Relaxed point defects in NaLiMgZn2Sn2S8 (P-4)

Each is one defect in a periodic cell, named by the atoms that it adds and removes. Nearby atoms may have rearranged, and its site needn't be the most stable one. Unless it was free, the lattice is the bulk crystal's, which may come from another functional.

One S vacancy (Li4Mg4Na4S31Sn8Zn8, charge +2), loosely relaxed in r2SCAN:
59
Lattice="10.8406 0 0 0 10.8406 0 0 0 11.8446" pbc="T T T"
Na 0.141 5.304 0
Na 5.47 5.451 0.002
Li 8.214 8.075 0.038
Na 0.051 10.829 0.033
Li 8.077 2.758 0.084
Li 2.71 8.142 0.063
Li 2.994 2.472 0.421
S 6.788 1.46 1.707
S 9.443 3.988 1.704
S 4.06 4.063 1.743
S 1.379 6.885 1.701
S 6.815 6.932 1.707
S 4.016 9.421 1.71
S 9.461 9.405 1.717
S 1.351 1.475 1.768
Sn 2.694 -0.001 3.134
Zn 5.415 2.728 3.133
Sn 2.702 5.486 3.142
Sn 8.121 5.467 3.09
Zn 10.833 8.139 3.14
Zn 5.42 8.174 3.138
Sn 8.112 10.836 3.098
Zn 10.801 2.758 3.175
S 4.165 1.303 4.545
S 6.6 4.223 4.51
S 9.522 1.333 4.56
S 1.232 4.184 4.557
S 9.59 6.715 4.552
S 4.159 6.775 4.57
S 1.202 9.592 4.559
S 6.658 9.586 4.564
Mg 7.951 2.722 5.798
Mg 2.708 2.758 5.834
Mg 2.702 8.222 5.881
Mg 8.131 8.152 5.878
S 9.526 4.102 7.2
S 1.279 6.68 7.227
S 1.427 1.202 7.292
S 4.158 4.135 7.26
S 6.761 6.674 7.309
S 4.161 9.596 7.343
S 9.535 9.588 7.346
S 6.696 1.248 7.353
Sn 10.389 2.182 8.24
Zn 3.061 5.805 8.319
Zn 8.134 5.395 8.713
Sn 0.028 8.12 8.744
Sn 5.48 8.131 8.739
Zn 8.022 10.723 8.744
Sn 5.418 2.725 8.776
Zn 2.775 10.764 8.814
S 9.363 1.323 10.146
S 6.903 4.018 10.143
S 9.508 6.686 10.118
S 3.987 6.801 10.116
S 3.827 1.544 10.167
S 1.463 9.414 10.165
S 6.874 9.394 10.221
Na 5.372 0.041 11.813

One S vacancy (Li4Mg4Na4S31Sn8Zn8, charge -2), loosely relaxed in r2SCAN:
59
Lattice="10.8406 0 0 0 10.8406 0 0 0 11.8446" pbc="T T T"
Li 2.89 2.419 0.351
S 1.36 6.777 1.605
S 9.419 9.379 1.644
S 6.776 1.431 1.673
S 4.041 3.992 1.728
S 9.488 3.955 1.677
S 6.781 6.863 1.723
S 4.037 9.379 1.702
S 1.304 1.424 1.767
Zn 10.814 8.087 3.021
Zn 5.43 2.686 3.141
Sn 2.673 5.421 3.128
Sn 8.134 5.39 3.073
Zn 5.417 8.127 3.148
Sn 2.691 10.812 3.105
Sn 8.113 10.827 3.081
Zn 10.777 2.715 3.188
S 4.105 1.308 4.529
S 9.542 1.268 4.539
S 1.224 4.122 4.546
S 6.699 4.094 4.52
S 4.121 6.748 4.538
S 9.573 6.726 4.481
S 1.209 9.499 4.471
S 6.667 9.537 4.53
Mg 8.155 8.148 5.93
Mg 2.661 8.175 5.927
Mg 2.636 2.692 5.991
Mg 8.114 2.664 6.014
S 4.145 4.127 7.214
S 1.256 6.708 7.239
S 6.66 1.251 7.31
S 9.543 4.127 7.274
S 6.716 6.702 7.29
S 4.078 9.611 7.319
S 9.546 9.575 7.275
S 1.194 1.342 7.365
Zn 2.993 5.721 8.261
Zn 8.166 0.062 8.623
Zn 8.213 5.417 8.647
Zn 2.613 0.1 8.704
Sn 5.443 8.181 8.715
Sn 0.002 8.18 8.915
Sn 5.468 2.774 8.978
Sn 0.16 2.98 9.016
S 9.34 1.393 10.1
S 3.949 6.786 10.066
S 6.909 9.435 10.122
S 9.391 6.615 10.245
S 3.699 1.393 10.274
S 7.11 4.253 10.283
S 1.602 9.575 10.252
Na 0.207 5.088 11.618
Na 5.365 10.83 11.744
Na 10.796 0.05 11.78
Li 8.167 2.707 11.785
Na 5.41 5.443 11.819
Li 8.13 8.002 11.796
Li 2.709 8.17 11.833

One S vacancy (Li4Mg4Na4S31Sn8Zn8, charge +1, atomic moments summing to 0.7 μB), loosely relaxed in r2SCAN:
59
Lattice="10.8406 0 0 0 10.8406 0 0 0 11.8446" pbc="T T T"
Na 5.476 5.462 0.006
Li 8.242 8.067 0.044
Li 2.704 8.122 0.056
Li 2.984 2.471 0.413
S 6.796 1.477 1.687
S 9.438 3.996 1.697
S 4.046 4.077 1.725
S 1.353 6.854 1.674
S 6.817 6.95 1.706
S 3.993 9.419 1.718
S 9.467 9.439 1.704
S 1.332 1.485 1.77
Sn 2.683 0.022 3.137
Sn 8.113 0.025 3.094
Zn 5.418 2.738 3.101
Sn 2.688 5.485 3.138
Sn 8.121 5.473 3.083
Zn 10.827 8.148 3.107
Zn 5.423 8.189 3.14
Zn 10.792 2.779 3.184
S 4.18 1.32 4.515
S 6.577 4.24 4.482
S 9.586 6.74 4.528
S 1.19 9.592 4.537
S 9.483 1.385 4.565
S 1.245 4.183 4.566
S 4.13 6.806 4.556
S 6.677 9.59 4.56
Mg 2.726 2.749 5.868
Mg 7.957 2.839 5.868
Mg 8.132 8.15 5.904
Mg 2.697 8.264 5.903
S 4.201 4.155 7.248
S 9.56 4.16 7.198
S 1.272 6.713 7.221
S 6.788 6.658 7.329
S 1.569 1.258 7.354
S 6.69 1.27 7.393
S 4.19 9.569 7.375
S 9.482 9.575 7.432
Sn 10.126 1.83 7.881
Zn 3.032 5.779 8.293
Zn 8.227 5.343 8.688
Sn 5.427 2.75 8.809
Sn 0.038 8.126 8.782
Sn 5.474 8.074 8.755
Zn 2.789 10.804 8.815
Zn 7.982 10.754 8.921
S 3.947 6.747 10.114
S 9.362 1.341 10.161
S 3.878 1.546 10.218
S 6.911 4.061 10.157
S 9.532 6.691 10.163
S 1.503 9.414 10.182
S 6.825 9.321 10.283
Na 0.041 0.025 11.828
Na 5.383 0.028 11.839
Li 8.131 2.698 11.84
Na 0.181 5.198 11.781

One S vacancy (Li4Mg4Na4S31Sn8Zn8, charge -1, atomic moments summing to 0.7 μB), relaxed in r2SCAN:
59
Lattice="10.8406 0 0 0 10.8406 0 0 0 11.8446" pbc="T T T"
Li 2.677 8.155 0.003
Li 2.921 2.451 0.332
S 1.352 6.782 1.626
S 1.329 1.421 1.734
S 6.768 1.436 1.69
S 4.051 3.996 1.74
S 9.469 3.96 1.663
S 6.796 6.865 1.71
S 4.023 9.378 1.695
S 9.424 9.381 1.662
Zn 10.81 8.09 3.042
Sn 2.671 5.418 3.13
Sn 8.135 5.394 3.077
Zn 5.42 8.126 3.135
Sn 2.692 10.817 3.105
Sn 8.113 10.832 3.086
Zn 5.429 2.69 3.159
Zn 10.783 2.71 3.153
S 4.109 1.298 4.541
S 9.555 1.274 4.534
S 1.216 4.115 4.542
S 6.705 4.1 4.533
S 4.129 6.74 4.537
S 9.575 6.717 4.497
S 1.212 9.509 4.482
S 6.668 9.537 4.533
Mg 8.137 8.127 5.92
Mg 2.684 8.185 5.909
Mg 2.615 2.668 5.974
Mg 8.146 2.687 5.999
S 4.119 4.127 7.236
S 1.267 6.696 7.24
S 6.685 1.232 7.299
S 9.543 4.141 7.308
S 6.712 6.692 7.313
S 4.077 9.613 7.34
S 9.54 9.573 7.287
S 1.194 1.34 7.394
Zn 2.993 5.732 8.33
Zn 2.617 0.091 8.718
Zn 8.179 0.066 8.682
Zn 8.196 5.411 8.679
Sn 5.453 8.188 8.724
Sn 5.46 2.74 8.848
Sn -0.001 8.163 8.811
Sn 0.168 2.99 9.029
S 9.35 1.413 10.124
S 3.956 6.811 10.094
S 6.914 9.446 10.134
S 3.793 1.454 10.22
S 6.972 4.15 10.209
S 9.455 6.692 10.201
S 1.513 9.495 10.193
Na 0.212 5.111 11.64
Na 10.784 0.031 11.79
Li 8.13 2.691 11.794
Na 5.406 5.44 11.83
Li 8.15 8.041 11.808
Na 5.381 10.833 11.767

One Mg vacancy (Li4Mg3Na4S32Sn8Zn8, charge -1, atomic moments summing to 0.6 μB), relaxed in r2SCAN:
59
Lattice="10.8406 0 0 0 10.8406 0 0 0 11.8446" pbc="T T T"
Li 2.707 2.716 0.014
Na 10.812 5.442 0.02
Li 2.71 8.143 0.011
Li 8.127 8.137 0.005
Na 5.447 10.828 0.023
S 1.378 1.427 1.671
S 6.813 1.467 1.716
S 4.047 3.991 1.673
S 9.445 3.952 1.705
S 1.41 6.872 1.696
S 6.825 6.875 1.715
S 4.02 9.394 1.706
S 9.438 9.384 1.716
Sn 8.131 0.018 3.115
Sn 2.747 0.061 3.133
Zn 0.069 2.739 3.138
Zn 5.352 2.68 3.149
Sn 2.678 5.364 3.126
Sn 8.136 5.403 3.111
Zn 0.032 8.13 3.118
Zn 5.398 8.129 3.124
S 9.59 1.309 4.533
S 1.336 4.04 4.549
S 6.673 4.12 4.533
S 4.152 6.712 4.522
S 9.591 6.717 4.534
S 1.266 9.552 4.521
S 6.668 9.554 4.538
S 4.053 1.414 4.563
Mg 8.13 2.712 5.92
Mg 2.707 8.131 5.9
Mg 8.128 8.131 5.911
S 6.715 1.267 7.317
S 1.468 1.402 7.301
S 3.965 4.017 7.3
S 9.554 4.149 7.314
S 1.308 6.671 7.307
S 6.711 6.659 7.31
S 4.12 9.583 7.303
S 9.557 9.597 7.306
Zn 2.709 0.049 8.71
Zn 8.13 0.022 8.715
Sn 0.053 2.694 8.725
Sn 5.372 2.72 8.726
Zn 2.722 5.366 8.712
Zn 8.142 5.39 8.716
Sn 0.019 8.127 8.728
Sn 5.406 8.129 8.729
S 9.396 1.403 10.134
S 6.864 4.021 10.134
S 3.956 6.815 10.13
S 9.383 6.828 10.127
S 6.876 9.436 10.127
S 1.462 9.451 10.128
S 3.99 1.379 10.183
S 1.43 4.043 10.182
Li 8.123 2.712 11.838
Na 5.431 5.447 11.83
Na 10.823 10.821 11.83

One Zn vacancy (Li4Mg4Na4S32Sn8Zn7, charge -2), relaxed in r2SCAN:
59
Lattice="10.8406 0 0 0 10.8406 0 0 0 11.8446" pbc="T T T"
Na 5.421 5.433 0.013
Li 2.705 8.139 0.031
Li 8.119 8.134 0.029
Na 5.401 10.835 0.017
Na 10.826 0.044 0.068
Li 2.714 2.694 0.051
Li 8.101 2.741 0.054
Na 0 5.39 0.065
S 1.453 1.464 1.65
S 9.388 3.948 1.64
S 6.79 1.42 1.721
S 4.05 3.994 1.722
S 1.433 6.863 1.714
S 6.8 6.895 1.688
S 4.042 9.355 1.69
S 9.411 9.386 1.712
Sn 2.692 0.046 3.014
Sn 8.157 5.366 3.008
Zn 5.42 2.707 3.139
Zn 0.001 8.125 3.099
Zn 5.424 8.126 3.111
Sn 8.148 0.029 3.171
Sn 2.695 5.386 3.179
S 4.157 1.279 4.529
S 6.688 4.138 4.523
S 4.205 6.745 4.531
S 9.546 6.724 4.486
S 1.293 9.531 4.488
S 6.636 9.516 4.529
S 9.559 1.16 4.644
S 1.28 4.266 4.66
Mg 2.68 2.74 5.828
Mg 8.155 2.671 5.828
Mg 2.71 8.116 5.872
Mg 8.127 8.139 5.871
S 1.323 1.269 7.317
S 6.72 1.27 7.306
S 4.121 4.14 7.301
S 9.52 4.142 7.312
S 1.287 6.689 7.316
S 6.741 6.683 7.321
S 4.098 9.571 7.322
S 9.552 9.565 7.311
Zn 2.704 0.002 8.74
Zn 8.134 0.002 8.691
Sn 5.419 2.706 8.733
Sn 10.838 2.704 8.736
Zn 2.708 5.407 8.689
Zn 8.142 5.411 8.733
Sn 5.418 8.126 8.732
Sn 10.839 8.128 8.761
S 3.971 1.402 10.149
S 9.376 1.391 10.134
S 1.45 4.031 10.133
S 6.859 4.024 10.143
S 3.96 6.814 10.131
S 6.866 9.449 10.132
S 9.4 6.8 10.168
S 1.428 9.464 10.172

One Zn vacancy (Li4Mg4Na4S32Sn8Zn7, charge -1, atomic moments summing to 0.6 μB), relaxed in r2SCAN:
59
Lattice="10.8406 0 0 0 10.8406 0 0 0 11.8446" pbc="T T T"
Na 5.418 0.002 0.003
Li 2.692 2.664 0.037
Li 8.125 2.762 0.03
Na 5.406 5.423 0.001
Li 2.698 8.14 0.01
Li 8.127 8.133 0.009
Na 0.03 0.088 0.071
Na 10.792 5.349 0.057
S 6.805 1.444 1.719
S 9.402 3.893 1.733
S 4.04 3.963 1.72
S 1.405 6.851 1.694
S 6.801 6.886 1.688
S 4.037 9.37 1.691
S 9.439 9.394 1.695
S 1.427 1.526 1.754
Sn 2.699 0.043 3.045
Sn 8.142 5.374 3.041
Sn 8.141 0.012 3.127
Sn 2.704 5.397 3.132
Zn 0.003 8.123 3.106
Zn 5.421 8.127 3.1
Zn 5.421 2.703 3.155
S 4.174 1.272 4.543
S 6.666 4.144 4.538
S 4.186 6.741 4.521
S 9.556 6.722 4.494
S 1.282 9.532 4.495
S 6.655 9.521 4.521
S 9.56 1.197 4.615
S 1.288 4.24 4.638
Mg 2.701 2.716 5.865
Mg 8.133 2.699 5.864
Mg 2.711 8.132 5.887
Mg 8.124 8.121 5.885
S 1.309 1.259 7.307
S 6.72 1.263 7.306
S 9.533 4.148 7.303
S 4.123 4.151 7.301
S 1.298 6.685 7.305
S 6.73 6.675 7.314
S 4.111 9.578 7.312
S 9.54 9.566 7.302
Zn 2.705 0.001 8.725
Zn 8.133 0.002 8.702
Sn 0.001 2.706 8.735
Sn 5.418 2.708 8.734
Zn 2.709 5.407 8.7
Zn 8.141 5.41 8.72
Sn 5.418 8.126 8.731
Sn 0.003 8.13 8.751
S 3.97 1.396 10.141
S 9.384 1.391 10.136
S 1.448 4.029 10.138
S 6.863 4.028 10.138
S 3.956 6.819 10.13
S 6.872 9.443 10.13
S 9.401 6.802 10.151
S 1.426 9.47 10.159

One Sn vacancy (Li4Mg4Na4S32Sn7Zn8, charge -4), relaxed in r2SCAN:
59
Lattice="10.8406 0 0 0 10.8406 0 0 0 11.8446" pbc="T T T"
Li 2.982 2.551 0.081
Li 7.885 2.872 0.053
S 1.39 6.821 1.624
S 6.723 6.761 1.583
S 4.12 9.517 1.6
S 9.516 9.473 1.592
S 1.419 1.462 1.722
S 9.438 3.974 1.712
S 6.73 1.542 1.917
S 4.117 3.891 1.919
Zn 0 8.138 2.984
Zn 5.423 8.134 3.005
Sn 2.752 0.009 3.102
Sn 8.193 0.033 3.067
Sn 2.678 5.397 3.102
Sn 8.083 5.419 3.082
Zn 0.003 2.716 3.153
Zn 5.424 2.706 3.428
S 9.568 6.776 4.42
S 1.253 9.5 4.434
S 6.747 9.483 4.44
S 4.111 6.798 4.468
S 9.601 1.303 4.555
S 1.237 4.138 4.565
S 4.081 1.275 4.661
S 6.753 4.164 4.651
Mg 8.153 8.098 5.941
Mg 2.661 8.169 5.944
Mg 2.524 2.607 6.128
Mg 8.297 2.807 6.115
S 6.72 6.608 7.188
S 4.144 9.603 7.187
S 6.739 1.296 7.289
S 4.095 4.111 7.291
S 1.311 6.688 7.333
S 9.498 9.566 7.348
S 1.216 1.177 7.367
S 9.653 4.162 7.389
Zn 2.669 0.068 8.584
Zn 8.217 5.333 8.574
Sn 5.401 8.081 8.562
Zn 8.092 0.055 8.813
Sn 5.423 2.704 8.769
Zn 2.681 5.304 8.804
Sn 0 8.134 8.766
S 3.887 6.991 9.986
S 6.88 9.199 9.992
S 4.13 1.2 10.133
S 6.73 4.202 10.128
S 9.427 6.767 10.142
S 1.418 9.492 10.149
S 8.547 1.071 10.728
S 2.169 4.215 10.659
Na 0.005 0.399 11.539
Na 6.006 0.12 11.676
Na 0.06 5.196 11.663
Na 4.835 5.276 11.661
Li 8.155 8.12 11.755
Li 2.709 8.191 11.769

One Sn vacancy (Li4Mg4Na4S32Sn7Zn8, charge -3, atomic moments summing to 0.6 μB), relaxed in r2SCAN:
59
Lattice="10.8406 0 0 0 10.8406 0 0 0 11.8446" pbc="T T T"
Li 2.967 2.568 0.075
Li 7.875 2.859 0.078
S 1.392 6.821 1.629
S 6.722 6.76 1.589
S 4.127 9.505 1.599
S 9.481 9.456 1.612
S 1.41 1.455 1.702
S 9.443 3.97 1.697
S 6.741 1.536 1.919
S 4.102 3.886 1.906
Zn 0.001 8.131 2.998
Zn 5.426 8.13 3.016
Sn 2.75 0.005 3.078
Sn 8.182 0.026 3.097
Zn 0.004 2.712 3.135
Sn 2.679 5.396 3.106
Sn 8.092 5.415 3.071
Zn 5.417 2.707 3.421
S 9.571 6.759 4.436
S 1.261 9.509 4.442
S 4.122 6.78 4.474
S 6.729 9.489 4.467
S 9.615 1.302 4.56
S 1.229 4.132 4.561
S 6.755 4.17 4.645
S 4.07 1.263 4.657
Mg 2.67 8.148 5.928
Mg 8.161 8.111 5.934
Mg 2.545 2.632 6.096
Mg 8.28 2.794 6.081
S 6.724 6.637 7.213
S 4.11 9.608 7.216
S 6.724 1.287 7.258
S 4.131 4.118 7.26
S 1.3 6.674 7.317
S 9.539 9.577 7.329
S 9.64 4.119 7.442
S 1.201 1.321 7.493
Zn 2.664 0.072 8.623
Zn 8.189 5.342 8.609
Sn 5.401 8.105 8.6
Zn 8.097 0.044 8.747
Zn 2.71 5.329 8.737
Sn 5.427 2.699 8.752
Sn 0.004 8.123 8.767
S 3.891 6.975 10.007
S 6.904 9.236 10.007
S 4.135 1.212 10.137
S 6.732 4.187 10.127
S 9.429 6.761 10.145
S 1.412 9.491 10.149
S 2.145 4.175 10.541
S 8.609 1.16 10.598
Na 10.786 0.309 11.608
Na 5.976 0.119 11.701
Na 0.086 5.188 11.659
Na 4.888 5.285 11.683
Li 8.144 8.08 11.775
Li 2.706 8.203 11.785

One interstitial S atom (Li4Mg4Na4S33Sn8Zn8, charge -2), loosely relaxed in r2SCAN:
61
Lattice="10.8406 0 0 0 10.8406 0 0 0 11.8446" pbc="T T T"
Na 0.069 0.154 0.091
Li 2.593 2.428 0.091
Li 2.819 8.437 0.086
Na 5.349 10.713 0.073
S 2.7 0.021 0.208
S 6.831 1.429 1.686
S 4.007 3.969 1.688
S 9.422 3.986 1.738
S 1.423 6.869 1.682
S 6.852 6.851 1.733
S 9.441 9.412 1.69
S 1.078 1.791 2.01
S 4.354 9.062 1.968
Sn 2.717 0.007 2.675
Sn 8.134 0.003 3.131
Zn 5.407 2.695 3.094
Sn 2.712 5.42 3.12
Sn 8.136 5.421 3.098
Zn 0.03 8.145 3.092
Zn 10.682 2.898 3.44
Zn 5.575 7.949 3.41
S 4.113 1.259 4.361
S 1.324 9.585 4.355
S 6.664 4.134 4.516
S 9.599 6.72 4.514
S 6.754 9.553 4.65
S 9.501 1.291 4.662
S 1.255 4.282 4.694
S 4.166 6.576 4.683
Mg 2.737 2.666 5.806
Mg 2.683 8.177 5.811
Mg 8.078 2.75 5.931
Mg 8.176 8.096 5.927
S 4.132 4.182 7.196
S 1.292 6.663 7.204
S 1.331 1.251 7.272
S 6.743 1.26 7.257
S 9.54 4.166 7.297
S 6.735 6.666 7.296
S 4.104 9.582 7.272
S 9.521 9.581 7.255
Sn 5.448 2.759 8.638
Zn 2.711 5.42 8.624
Sn 10.818 8.088 8.642
Sn 0.026 2.694 8.698
Zn 8.138 5.419 8.733
Sn 5.406 8.135 8.698
Zn 8.131 10.839 8.679
Zn 2.717 10.837 8.753
S 4.105 1.43 10.031
S 1.328 9.409 10.037
S 9.394 1.399 10.104
S 1.506 3.982 10.083
S 6.854 4.07 10.124
S 9.41 6.776 10.126
S 3.92 6.853 10.083
S 6.869 9.438 10.106
Li 8.118 2.722 11.824
Na 0.063 5.358 11.837
Na 5.357 5.487 11.841
Li 8.141 8.134 11.826

One interstitial S atom (Li4Mg4Na4S33Sn8Zn8, charge -1, atomic moments summing to 0.7 μB), loosely relaxed in r2SCAN:
61
Lattice="10.8406 0 0 0 10.8406 0 0 0 11.8446" pbc="T T T"
Na 0.105 0.104 0.064
Li 2.719 2.456 0.112
Li 2.731 8.262 0.052
Na 5.461 10.699 0.065
S 2.848 10.685 0.395
S 6.817 1.438 1.705
S 4.032 3.979 1.684
S 9.378 4.003 1.702
S 1.381 6.857 1.673
S 6.849 6.882 1.709
S 9.451 9.425 1.686
S 1.119 1.781 1.931
S 4.213 9.071 1.974
Sn 2.639 0.051 2.866
Sn 8.16 0.028 3.123
Zn 5.405 2.704 3.109
Sn 2.711 5.429 3.094
Sn 8.113 5.429 3.101
Zn -0.001 8.13 3.091
Zn 10.675 2.919 3.341
Zn 5.634 7.989 3.365
S 4.111 1.276 4.42
S 1.253 9.574 4.421
S 6.649 4.142 4.524
S 9.573 6.723 4.517
S 9.529 1.335 4.626
S 1.248 4.278 4.642
S 4.168 6.646 4.613
S 6.745 9.585 4.622
Mg 2.707 2.703 5.839
Mg 2.683 8.175 5.838
Mg 8.083 2.756 5.939
Mg 8.155 8.113 5.935
S 4.121 4.192 7.212
S 1.29 6.675 7.222
S 9.521 9.604 7.247
S 1.322 1.255 7.272
S 6.725 1.269 7.27
S 9.551 4.166 7.299
S 6.724 6.664 7.289
S 4.122 9.582 7.26
Zn 2.698 5.42 8.645
Sn 10.808 8.114 8.638
Zn 8.128 0.01 8.682
Sn 0.021 2.694 8.71
Sn 5.425 2.761 8.653
Zn 8.14 5.422 8.716
Sn 5.401 8.126 8.698
Zn 2.726 10.839 8.709
S 1.359 9.426 10.024
S 4.092 1.393 10.052
S 9.402 1.385 10.119
S 1.519 3.964 10.096
S 6.856 4.058 10.112
S 3.923 6.842 10.094
S 9.422 6.786 10.113
S 6.889 9.415 10.091
Li 8.097 2.709 11.811
Na 0.047 5.34 11.812
Na 5.389 5.477 11.822
Li 8.174 8.136 11.808

One interstitial Na atom (Li4Mg4Na5S32Sn8Zn8, charge +1), relaxed in r2SCAN:
61
Lattice="10.8406 0 0 0 10.8406 0 0 0 11.8446" pbc="T T T"
S 6.766 1.462 1.625
S 4.02 3.951 1.647
S 9.432 3.959 1.615
S 1.409 6.857 1.602
S 6.821 6.867 1.64
S 4.083 9.357 1.623
S 1.403 1.424 1.652
S 9.44 9.394 1.651
Sn 2.798 0 2.995
Zn 0.048 2.771 3
Sn 2.724 5.434 3.027
Sn 8.121 5.4 3.03
Zn 10.799 8.041 2.995
Sn 8.047 10.814 2.993
Zn 5.416 2.723 3.078
Zn 5.432 8.092 3.077
S 9.404 1.479 4.342
S 1.423 9.351 4.34
S 4.174 1.291 4.492
S 1.261 4.141 4.464
S 6.635 4.167 4.479
S 4.208 6.661 4.484
S 9.583 6.689 4.469
S 6.656 9.54 4.492
Mg 2.78 2.802 5.837
Mg 8.068 8.043 5.831
Na 0.014 0.014 5.852
Mg 8.031 2.783 5.917
Mg 2.806 8.054 5.909
S 6.694 1.259 7.283
S 4.172 4.204 7.265
S 9.547 4.18 7.252
S 6.681 6.642 7.262
S 1.301 6.659 7.254
S 4.149 9.578 7.274
S 1.478 1.42 7.405
S 9.381 9.429 7.387
Zn 8.07 0.042 8.734
Sn 5.407 2.727 8.72
Sn 10.83 2.797 8.75
Zn 2.739 5.427 8.67
Zn 8.112 5.416 8.667
Sn 0.018 8.05 8.743
Sn 5.44 8.116 8.714
Zn 2.792 10.797 8.742
S 3.97 1.417 10.138
S 9.401 1.412 10.093
S 6.88 4.026 10.102
S 1.469 4.079 10.124
S 3.964 6.826 10.101
S 9.367 6.78 10.118
S 1.439 9.439 10.091
S 6.873 9.434 10.127
Li 2.693 2.727 11.808
Li 8.106 2.71 11.793
Na 5.408 5.417 11.794
Na 10.822 5.419 11.805
Li 2.719 8.139 11.789
Li 8.129 8.127 11.803
Na 5.416 10.836 11.776
Na 10.83 10.839 11.789

One interstitial Li atom (Li5Mg4Na4S32Sn8Zn8, charge +1), relaxed in r2SCAN:
61
Lattice="10.8406 0 0 0 10.8406 0 0 0 11.8446" pbc="T T T"
Li 2.702 2.715 0.005
Na 5.416 5.423 -0.001
Na 10.837 5.42 0
Li 8.13 8.133 0.005
S 1.387 1.445 1.712
S 6.808 1.454 1.706
S 4.032 3.95 1.701
S 9.443 3.961 1.693
S 1.404 6.869 1.692
S 6.815 6.881 1.702
S 4.036 9.378 1.705
S 9.457 9.387 1.713
Sn 2.757 0.026 3.079
Zn 5.419 2.71 3.136
Zn 0.038 2.765 3.099
Sn 2.726 5.42 3.089
Sn 8.121 5.411 3.091
Zn 5.424 8.122 3.133
Zn 10.809 8.066 3.096
Sn 8.09 10.811 3.081
S 9.516 1.374 4.491
S 1.26 4.149 4.541
S 6.649 4.149 4.533
S 4.187 6.693 4.531
S 9.578 6.694 4.539
S 1.325 9.465 4.488
S 4.174 1.289 4.561
S 6.665 9.55 4.557
Li 0.006 0.001 5.911
Mg 2.751 2.766 5.899
Mg 8.069 2.756 5.944
Mg 2.767 8.082 5.944
Mg 8.084 8.072 5.899
S 6.698 1.261 7.308
S 4.148 4.182 7.31
S 9.547 4.172 7.29
S 6.699 6.648 7.313
S 1.296 6.659 7.291
S 4.148 9.573 7.305
S 1.373 1.317 7.354
S 9.472 9.517 7.351
Zn 8.076 0.028 8.743
Zn 2.721 5.416 8.712
Zn 8.127 5.415 8.715
Zn 2.769 10.799 8.743
Sn 5.413 2.718 8.755
Sn 10.814 2.75 8.764
Sn 0.027 8.084 8.761
Sn 5.428 8.112 8.753
S 9.386 1.389 10.132
S 1.455 4.03 10.14
S 6.88 4.024 10.143
S 3.955 6.815 10.143
S 9.383 6.81 10.142
S 1.447 9.45 10.131
S 3.962 1.399 10.152
S 6.871 9.437 10.152
Na 5.417 0.003 11.843
Na 10.836 0.002 11.841
Li 8.123 2.711 11.841
Li 2.708 8.139 11.839

One interstitial Mg atom (Li4Mg5Na4S32Sn8Zn8, charge +2), loosely relaxed in r2SCAN:
61
Lattice="10.8406 0 0 0 10.8406 0 0 0 11.8446" pbc="T T T"
Li 2.693 2.715 0.008
Na 5.414 5.423 -0.001
Na 10.835 5.419 0.006
Li 8.137 8.134 0.007
S 1.373 1.445 1.723
S 6.801 1.455 1.707
S 4.027 3.941 1.697
S 9.438 3.955 1.693
S 1.407 6.875 1.689
S 6.822 6.886 1.696
S 4.046 9.377 1.704
S 9.47 9.387 1.721
Sn 2.794 0.053 3.053
Zn 5.419 2.718 3.136
Zn 0.058 2.807 3.088
Sn 2.733 5.422 3.079
Sn 8.113 5.408 3.083
Zn 10.786 8.023 3.08
Zn 5.426 8.106 3.13
Sn 8.054 10.782 3.055
S 9.488 1.392 4.491
S 1.26 4.163 4.543
S 6.639 4.157 4.529
S 4.199 6.68 4.526
S 9.578 6.681 4.541
S 1.356 9.444 4.484
S 4.185 1.287 4.568
S 6.653 9.55 4.562
Mg 2.782 2.804 5.875
Mg 8.051 8.035 5.875
Mg 0.004 10.839 5.917
Mg 8.03 2.789 5.972
Mg 2.808 8.048 5.968
S 6.683 1.26 7.306
S 4.158 4.19 7.315
S 9.55 4.186 7.283
S 1.297 6.648 7.284
S 6.688 6.641 7.319
S 4.161 9.574 7.3
S 1.389 1.346 7.36
S 9.454 9.49 7.356
Zn 2.735 5.418 8.713
Zn 8.115 5.415 8.715
Zn 8.037 0.051 8.757
Sn 5.413 2.725 8.764
Sn 10.784 2.787 8.79
Sn 0.058 8.046 8.786
Sn 5.429 8.108 8.762
Zn 2.81 10.778 8.757
S 3.952 1.407 10.15
S 9.385 1.38 10.126
S 1.458 4.036 10.137
S 6.887 4.021 10.149
S 3.948 6.822 10.147
S 9.381 6.806 10.138
S 1.447 9.462 10.123
S 6.879 9.433 10.153
Na 5.416 0.007 11.828
Na 10.836 0.004 11.841
Li 8.121 2.707 11.841
Li 2.708 8.145 11.838

One interstitial Zn atom (Li4Mg4Na4S32Sn8Zn9, charge +2), loosely relaxed in r2SCAN:
61
Lattice="10.8406 0 0 0 10.8406 0 0 0 11.8446" pbc="T T T"
S 1.375 1.491 1.725
S 6.836 1.479 1.706
S 4.037 3.973 1.685
S 9.458 3.989 1.702
S 1.409 6.909 1.693
S 6.833 6.925 1.682
S 4.027 9.422 1.709
S 9.493 9.424 1.709
Sn 2.78 0.098 3.064
Zn 5.438 2.75 3.115
Zn 0.073 2.842 3.108
Sn 8.124 5.449 3.075
Sn 2.749 5.459 3.073
Zn 10.792 8.067 3.089
Zn 5.433 8.151 3.112
Sn 8.088 10.808 3.061
S 9.543 1.386 4.53
S 1.281 4.203 4.544
S 6.653 4.186 4.514
S 4.204 6.732 4.515
S 9.585 6.713 4.541
S 1.314 9.52 4.517
S 6.662 9.586 4.55
S 4.202 1.323 4.553
Zn 0.009 0.036 5.905
Mg 2.792 2.821 5.863
Mg 8.069 8.083 5.862
Mg 8.046 2.815 5.957
Mg 2.797 8.092 5.953
S 1.363 1.337 7.303
S 6.682 1.3 7.285
S 4.152 4.217 7.308
S 9.555 4.219 7.261
S 1.299 6.683 7.265
S 6.708 6.681 7.306
S 4.176 9.603 7.269
S 9.496 9.573 7.296
Zn 8.044 0.093 8.727
Zn 2.727 5.451 8.704
Zn 8.133 5.45 8.703
Sn 0.071 8.106 8.749
Sn 5.432 8.14 8.742
Zn 2.817 10.798 8.721
Sn 5.421 2.762 8.754
Sn 10.781 2.796 8.75
S 3.952 1.43 10.122
S 9.39 1.405 10.106
S 1.455 4.044 10.104
S 6.901 4.056 10.139
S 3.951 6.856 10.135
S 9.397 6.864 10.106
S 1.457 9.504 10.103
S 6.891 9.471 10.122
Na 0.015 0.049 11.827
Na 5.424 0.034 11.823
Li 2.701 2.745 11.837
Li 8.144 2.744 11.837
Na 0.002 5.452 11.826
Na 5.423 5.458 11.83
Li 2.703 8.181 11.83
Li 8.151 8.177 11.832
